Relaxed structures: Fm-3m Pt(111) on P4/mbm YB4(001)

15 cells of Pt(111) on 2 of YB4(001), with [31-4] along [110]; the film is strained by +2.0% and −1.8% in the plane and +0.1% along its normal. The learned potential PET-MAD placed the film on the substrate, for up to three pairs of terminations. DFT then relaxed up to 6 Å on each side of the interface, with the rest of the substrate held and the rest of the film rigid, and the same atoms of each slab alone.

The interface (B96Pt90Y24), relaxed in r2SCAN+rVV10:
210
Lattice="7.0959 7.0959 0 -7.0959 7.0959 0 0 0 38.4" pbc="T T F"
B 3.54 3.542 6.92
B -0.006 7.093 6.921
B 7.09 7.093 6.921
B 3.54 10.638 6.92
B 0.257 1.31 7.859
B 2.232 3.281 7.867
B -2.24 3.801 7.856
B -3.81 4.857 7.857
B 3.286 4.857 7.857
B -0.264 5.782 7.864
B -5.789 6.829 7.861
B 1.306 6.829 7.861
B -1.317 7.347 7.865
B 5.779 7.347 7.865
B 0.257 8.406 7.859
B -3.292 9.329 7.865
B 3.804 9.329 7.865
B 2.232 10.377 7.867
B -2.24 10.896 7.856
B -0.265 12.878 7.864
B 0.595 2.945 8.058
B -0.603 4.143 8.053
B -4.152 6.493 8.057
B 2.944 6.493 8.057
B -2.951 7.693 8.059
B 4.145 7.693 8.059
B 0.595 10.041 8.058
B -0.603 11.239 8.053
B 3.545 3.547 8.989
B -0.002 7.095 8.989
B 7.094 7.095 8.989
B 3.545 10.643 8.989
Y -1.334 2.216 9.844
Y 1.326 4.873 9.842
Y -2.219 5.764 9.844
Y 4.877 5.764 9.844
Y -4.877 8.423 9.843
Y 2.219 8.423 9.843
Y -1.334 9.312 9.844
Y 1.326 11.969 9.842
B 0.001 0 10.642
B -3.548 3.549 10.642
B 3.548 3.549 10.642
B 0.001 7.096 10.642
B 0.273 1.249 11.844
B 0.619 2.929 11.844
B 2.299 3.275 11.844
B -2.299 3.821 11.844
B -0.619 4.167 11.844
B -3.821 4.797 11.844
B 3.275 4.797 11.844
B -0.273 5.847 11.844
B -4.167 6.477 11.844
B 2.929 6.477 11.844
B -5.847 6.823 11.844
B 1.249 6.823 11.844
B -1.249 7.369 11.844
B 5.847 7.369 11.844
B -2.929 7.715 11.844
B 4.167 7.715 11.844
B 0.273 8.345 11.844
B -3.275 9.395 11.844
B 3.821 9.395 11.844
B 0.619 10.025 11.844
B 2.299 10.371 11.844
B -2.299 10.917 11.844
B -0.619 11.262 11.844
B -0.273 12.943 11.844
B -0.004 0.006 13.034
B -3.543 3.545 13.041
B 3.547 3.549 13.034
B 0 7.097 13.039
Y -1.298 2.252 13.84
Y 1.296 4.846 13.829
Y -2.251 5.798 13.824
Y 4.842 5.799 13.827
Y -4.846 8.395 13.821
Y 2.251 8.393 13.828
Y -1.299 9.348 13.82
Y 1.294 11.942 13.823
B -0.005 0.008 14.663
B -3.547 3.547 14.677
B 3.541 3.547 14.662
B 0 7.098 14.672
B 0.62 2.916 15.835
B 2.306 3.256 15.847
B -3.836 4.797 15.84
B 3.263 4.781 15.847
B -4.17 6.475 15.765
B 2.915 6.469 15.812
B -5.854 6.813 15.832
B -2.92 7.722 15.782
B 4.168 7.727 15.85
B -3.263 9.404 15.838
B 0.614 10.024 15.786
B 2.295 10.375 15.847
B -2.314 10.921 15.847
B -0.637 11.269 15.775
B -0.285 12.949 15.831
B 0.278 1.237 15.865
B -2.315 3.826 15.888
B -0.633 4.173 15.861
B -0.279 5.862 15.867
B 1.238 6.825 15.855
B -1.24 7.387 15.852
B 5.851 7.373 15.862
B 0.271 8.348 15.853
B 3.818 9.41 15.885
B 0.002 7.12 17.136
B -3.55 10.623 17.131
B 3.504 10.682 17.136
B 0.009 14.166 17.107
Y 1.309 4.822 17.664
Y 4.78 5.809 17.709
Y -2.283 5.862 17.682
Y -4.744 8.343 17.698
Y 2.253 8.377 17.729
Y -1.277 9.419 17.748
Y 1.171 11.871 17.745
Y -1.271 2.226 17.774
Pt -6.945 6.952 19.175
Pt 0.037 7.165 19.232
Pt 3.303 10.854 19.203
Pt 3.518 3.518 19.276
Pt -4.449 6.375 19.763
Pt 2.564 6.016 19.935
Pt 0.597 9.816 19.899
Pt -1.101 11.758 19.93
Pt 1.127 2.112 20.011
Pt -2.398 8.212 20.003
Pt 0.369 4.567 20.244
Pt 4.939 7.198 20.244
Pt -1.649 2.798 20.438
Pt -2.035 5.571 20.418
Pt 2.796 8.581 20.46
Pt -6.126 7.094 21.866
Pt 3.423 4.267 21.982
Pt -1.357 9.981 22.011
Pt 1.026 11.451 22.098
Pt -3.838 8.6 22.21
Pt -3.763 5.831 22.396
Pt 1.091 5.889 22.428
Pt -1.318 7.267 22.375
Pt 1.029 8.661 22.407
Pt 3.441 10.197 22.428
Pt -1.319 12.791 22.407
Pt 1.072 3.019 22.473
Pt 3.466 7.115 22.527
Pt -1.197 1.412 22.555
Pt -1.244 4.394 22.624
Pt -5.344 5.794 24.538
Pt -2.946 10.036 24.48
Pt -2.94 7.259 24.633
Pt -5.297 8.55 24.572
Pt -0.575 8.692 24.583
Pt 1.816 10.115 24.625
Pt -0.559 11.399 24.583
Pt -0.516 2.929 24.719
Pt -2.936 4.442 24.698
Pt 1.842 4.379 24.655
Pt 4.181 5.696 24.651
Pt -0.531 5.889 24.693
Pt 6.544 7.121 24.673
Pt 1.831 7.258 24.677
Pt 4.187 8.657 24.677
Pt 0.229 1.538 26.883
Pt -2.136 2.958 26.883
Pt 2.594 2.958 26.883
Pt 0.229 4.377 26.883
Pt -2.136 5.796 26.883
Pt 2.594 5.796 26.883
Pt -4.502 7.215 26.883
Pt 0.229 7.215 26.883
Pt 4.959 7.215 26.883
Pt -2.136 8.634 26.883
Pt 2.594 8.634 26.883
Pt 0.229 10.053 26.883
Pt -2.137 11.473 26.883
Pt 2.594 11.473 26.883
Pt 0.229 12.892 26.883
Pt -1.359 1.54 29.131
Pt 1.006 2.96 29.131
Pt -1.359 4.379 29.131
Pt 3.371 4.379 29.131
Pt -3.724 5.798 29.131
Pt 1.006 5.798 29.131
Pt 5.737 5.798 29.131
Pt -6.09 7.217 29.131
Pt -1.359 7.217 29.131
Pt 3.371 7.217 29.131
Pt -3.724 8.636 29.131
Pt 1.006 8.636 29.131
Pt -1.359 10.056 29.131
Pt 3.371 10.056 29.131
Pt 1.006 11.475 29.131
Pt -0.58 2.963 31.419
Pt -2.946 4.383 31.419
Pt 1.785 4.383 31.419
Pt -5.311 5.802 31.419
Pt -0.58 5.802 31.419
Pt 4.15 5.802 31.419
Pt -2.946 7.221 31.419
Pt 1.785 7.221 31.419
Pt 6.516 7.221 31.419
Pt -5.311 8.64 31.419
Pt -0.58 8.64 31.419
Pt 4.15 8.64 31.419
Pt -2.946 10.059 31.419
Pt 1.785 10.059 31.419
Pt -0.58 11.479 31.419

The strained slab of Fm-3m Pt(111) alone (Pt90), relaxed in r2SCAN+rVV10:
90
Lattice="7.0959 7.0959 0 -7.0959 7.0959 0 0 0 25.6" pbc="T T F"
Pt 0.308 1.559 7.185
Pt -2.057 2.978 7.185
Pt 2.673 2.978 7.185
Pt 0.308 4.397 7.185
Pt -2.058 5.816 7.185
Pt 2.673 5.816 7.185
Pt -4.423 7.235 7.185
Pt 0.308 7.235 7.185
Pt 5.039 7.235 7.185
Pt -2.058 8.654 7.185
Pt 2.673 8.654 7.185
Pt 0.308 10.073 7.185
Pt -2.057 11.493 7.185
Pt 2.673 11.492 7.184
Pt 0.308 12.912 7.185
Pt -1.324 1.556 9.461
Pt 1.042 2.975 9.46
Pt -1.323 4.394 9.46
Pt 3.407 4.394 9.46
Pt -3.689 5.813 9.46
Pt 1.042 5.813 9.46
Pt 5.772 5.813 9.46
Pt -6.055 7.232 9.46
Pt -1.324 7.232 9.46
Pt 3.407 7.232 9.461
Pt -3.689 8.651 9.46
Pt 1.042 8.651 9.46
Pt -1.324 10.07 9.46
Pt 3.407 10.07 9.46
Pt 1.042 11.489 9.46
Pt -0.555 2.973 11.693
Pt -2.921 4.392 11.693
Pt 1.81 4.392 11.693
Pt -5.286 5.811 11.693
Pt -0.555 5.811 11.693
Pt 4.175 5.811 11.693
Pt -2.921 7.23 11.693
Pt 1.81 7.23 11.693
Pt 6.54 7.23 11.693
Pt -5.286 8.649 11.693
Pt -0.556 8.649 11.693
Pt 4.175 8.65 11.693
Pt -2.921 10.068 11.693
Pt 1.81 10.069 11.693
Pt -0.555 11.487 11.693
Pt 0.205 1.553 13.922
Pt -2.16 2.972 13.922
Pt 2.57 2.972 13.922
Pt 0.205 4.392 13.922
Pt -2.16 5.811 13.922
Pt 2.57 5.811 13.922
Pt -4.526 7.23 13.922
Pt 0.205 7.23 13.922
Pt 4.935 7.23 13.922
Pt -2.16 8.649 13.922
Pt 2.57 8.649 13.922
Pt 0.205 10.068 13.922
Pt -2.16 11.488 13.922
Pt 2.57 11.488 13.922
Pt 0.205 12.907 13.922
Pt -1.383 1.555 16.17
Pt 0.982 2.974 16.17
Pt -1.383 4.394 16.17
Pt 3.347 4.394 16.17
Pt -3.748 5.813 16.17
Pt 0.982 5.813 16.17
Pt 5.713 5.813 16.17
Pt -6.114 7.232 16.17
Pt -1.383 7.232 16.17
Pt 3.347 7.232 16.17
Pt -3.748 8.651 16.17
Pt 0.982 8.651 16.17
Pt -1.383 10.07 16.17
Pt 3.347 10.07 16.17
Pt 0.982 11.49 16.17
Pt -0.604 2.978 18.458
Pt -2.97 4.397 18.458
Pt 1.761 4.397 18.458
Pt -5.335 5.817 18.458
Pt -0.604 5.817 18.458
Pt 4.126 5.817 18.458
Pt -2.97 7.236 18.458
Pt 1.761 7.236 18.458
Pt 6.492 7.236 18.458
Pt -5.335 8.655 18.458
Pt -0.604 8.655 18.458
Pt 4.126 8.655 18.458
Pt -2.97 10.074 18.458
Pt 1.761 10.074 18.458
Pt -0.604 11.493 18.458

The interface (B96Pt90Y24), relaxed in r2SCAN+rVV10:
210
Lattice="7.0959 7.0959 0 -7.0959 7.0959 0 0 0 38.4" pbc="T T F"
Y -1.386 2.166 6.646
Y 1.38 4.93 6.643
Y -1.386 9.261 6.646
Y 1.38 12.026 6.643
B 3.544 3.545 7.075
B -0.002 7.093 7.075
B 7.094 7.093 7.075
B 3.544 10.64 7.075
B 0.287 1.236 8.334
B 2.307 3.26 8.335
B -2.311 3.833 8.334
B -3.779 4.804 8.333
B 3.317 4.804 8.333
B -0.289 5.855 8.335
B -5.84 6.863 8.336
B 1.255 6.863 8.336
B -1.259 7.321 8.334
B 5.837 7.321 8.334
B 0.287 8.331 8.334
B -3.322 9.385 8.335
B 3.774 9.385 8.335
B 2.307 10.356 8.335
B -2.311 10.929 8.334
B -0.289 12.951 8.335
B 0.61 2.933 8.39
B -0.611 4.156 8.388
B 0.61 10.029 8.39
B -0.611 11.252 8.388
B -4.167 6.478 8.453
B 2.929 6.478 8.453
B -2.929 7.714 8.454
B 4.167 7.714 8.454
B 3.547 3.547 9.535
B -0.001 7.094 9.535
B 7.095 7.094 9.535
B 3.547 10.643 9.535
Y -1.323 2.226 10.311
Y 1.317 4.863 10.312
Y -2.243 5.787 10.324
Y 4.853 5.787 10.324
Y -4.855 8.401 10.32
Y 2.241 8.401 10.32
Y -1.323 9.322 10.311
Y 1.318 11.959 10.312
B 0.001 -0.001 11.157
B -3.548 3.548 11.156
B 3.548 3.548 11.156
B 0.001 7.095 11.157
B 0.273 1.249 12.351
B 0.619 2.929 12.351
B 2.299 3.275 12.351
B -2.299 3.821 12.351
B -0.619 4.167 12.351
B -3.821 4.797 12.351
B 3.275 4.797 12.351
B -0.273 5.847 12.351
B -4.167 6.477 12.351
B 2.929 6.477 12.351
B -5.847 6.823 12.351
B 1.249 6.823 12.351
B -1.249 7.369 12.351
B 5.847 7.369 12.351
B -2.929 7.715 12.351
B 4.167 7.715 12.351
B 0.273 8.345 12.351
B -3.275 9.395 12.351
B 3.821 9.395 12.351
B 0.619 10.025 12.351
B 2.299 10.371 12.351
B -2.299 10.917 12.351
B -0.619 11.262 12.351
B -0.273 12.943 12.351
B 0 0 13.545
B -0.007 7.108 13.545
B -3.541 10.639 13.546
B 3.546 10.644 13.547
Y -1.303 2.248 14.319
Y 1.293 4.844 14.298
Y -2.246 5.791 14.348
Y 4.858 5.791 14.339
Y -4.849 8.405 14.345
Y 2.24 8.401 14.345
Y -1.3 9.345 14.345
Y 1.291 11.936 14.318
B -7.092 7.095 15.182
B -0.009 7.109 15.184
B -3.54 10.645 15.186
B 3.537 10.644 15.188
B 0.619 2.922 16.194
B -0.639 4.156 16.186
B -4.153 6.49 16.245
B 2.946 6.501 16.203
B 4.16 7.715 16.236
B 0.611 10.007 16.244
B -0.635 11.272 16.236
B 2.273 3.331 16.337
B 3.248 4.812 16.32
B -0.238 5.81 16.313
B -5.848 6.804 16.345
B 1.252 6.797 16.32
B -2.934 7.713 16.27
B 0.24 1.263 16.353
B -2.302 3.773 16.367
B -3.851 4.782 16.358
B -1.232 7.365 16.393
B 5.868 7.396 16.358
B 0.236 8.334 16.402
B -3.265 9.429 16.391
B 3.829 9.406 16.363
B 2.27 10.408 16.362
B -2.3 10.894 16.387
B -0.227 12.93 16.36
B 3.465 3.646 17.619
B 0.058 6.969 17.597
B -7.059 7.088 17.606
B 3.506 10.634 17.628
Y 4.856 5.831 18.12
Y -4.866 8.435 18.135
Y -2.265 5.737 18.17
Y 2.235 8.431 18.204
Pt 0.406 6.277 19.492
Pt 3.055 4.025 19.631
Pt -6.928 6.997 19.66
Pt 3.381 10.653 19.723
Pt -4.393 6.121 20.217
Pt 0.555 2.477 20.305
Pt 5.07 8.52 20.301
Pt 2.887 6.798 20.383
Pt 0.655 11.444 20.374
Pt -1.264 4.371 20.479
Pt 0.689 8.698 20.546
Pt -1.671 9.97 20.49
Pt -1.853 7.181 20.559
Pt -4.031 8.678 20.697
Pt 5.243 5.598 20.757
Pt 1.284 4.669 21.626
Pt -3.366 4.319 22.448
Pt 3.643 8.603 22.584
Pt 1.302 12.865 22.647
Pt 1.323 1.505 22.747
Pt -0.985 2.895 22.695
Pt 1.291 7.168 22.706
Pt 6.073 7.246 22.681
Pt 1.394 10.077 22.668
Pt -1.01 5.732 22.778
Pt 3.594 5.76 22.809
Pt -3.429 7.12 22.777
Pt -1.057 8.618 22.802
Pt -3.547 10.2 22.763
Pt -1.008 11.376 22.829
Pt -2.658 2.945 24.89
Pt 2.036 3.005 24.942
Pt -0.264 4.34 24.928
Pt 2.018 5.767 24.937
Pt 2.08 8.618 24.929
Pt 2.103 11.448 24.913
Pt -0.3 1.523 24.953
Pt -2.661 5.737 24.969
Pt -5.037 7.188 24.954
Pt -0.323 7.191 24.977
Pt 4.414 7.216 24.966
Pt -2.709 8.645 24.972
Pt -0.262 10.022 25.009
Pt -2.656 11.472 25.001
Pt -0.284 12.893 24.958
Pt 0.469 2.945 27.194
Pt -1.897 4.364 27.194
Pt 2.834 4.364 27.194
Pt -4.262 5.783 27.194
Pt 0.469 5.783 27.194
Pt 5.199 5.783 27.194
Pt -6.627 7.202 27.194
Pt -1.897 7.202 27.194
Pt 2.834 7.202 27.194
Pt -4.262 8.621 27.194
Pt 0.469 8.621 27.194
Pt 5.199 8.621 27.194
Pt -1.897 10.041 27.194
Pt 2.834 10.04 27.194
Pt 0.469 11.46 27.194
Pt 1.246 1.527 29.442
Pt -1.119 2.947 29.442
Pt -3.485 4.366 29.442
Pt 1.246 4.366 29.442
Pt -1.119 5.785 29.442
Pt 3.611 5.785 29.442
Pt -3.485 7.204 29.442
Pt 1.246 7.204 29.442
Pt 5.977 7.204 29.442
Pt -1.119 8.623 29.442
Pt 3.611 8.623 29.442
Pt -3.485 10.043 29.442
Pt 1.246 10.043 29.442
Pt -1.119 11.462 29.442
Pt 1.246 12.881 29.442
Pt -0.34 1.531 31.73
Pt -2.706 2.95 31.73
Pt 2.025 2.95 31.73
Pt -0.34 4.37 31.73
Pt -2.706 5.789 31.73
Pt 2.025 5.789 31.73
Pt -5.071 7.208 31.73
Pt -0.34 7.208 31.73
Pt 4.39 7.208 31.73
Pt -2.706 8.627 31.73
Pt 2.025 8.627 31.73
Pt -0.34 10.046 31.73
Pt -2.706 11.466 31.73
Pt 2.025 11.466 31.73
Pt -0.34 12.885 31.73
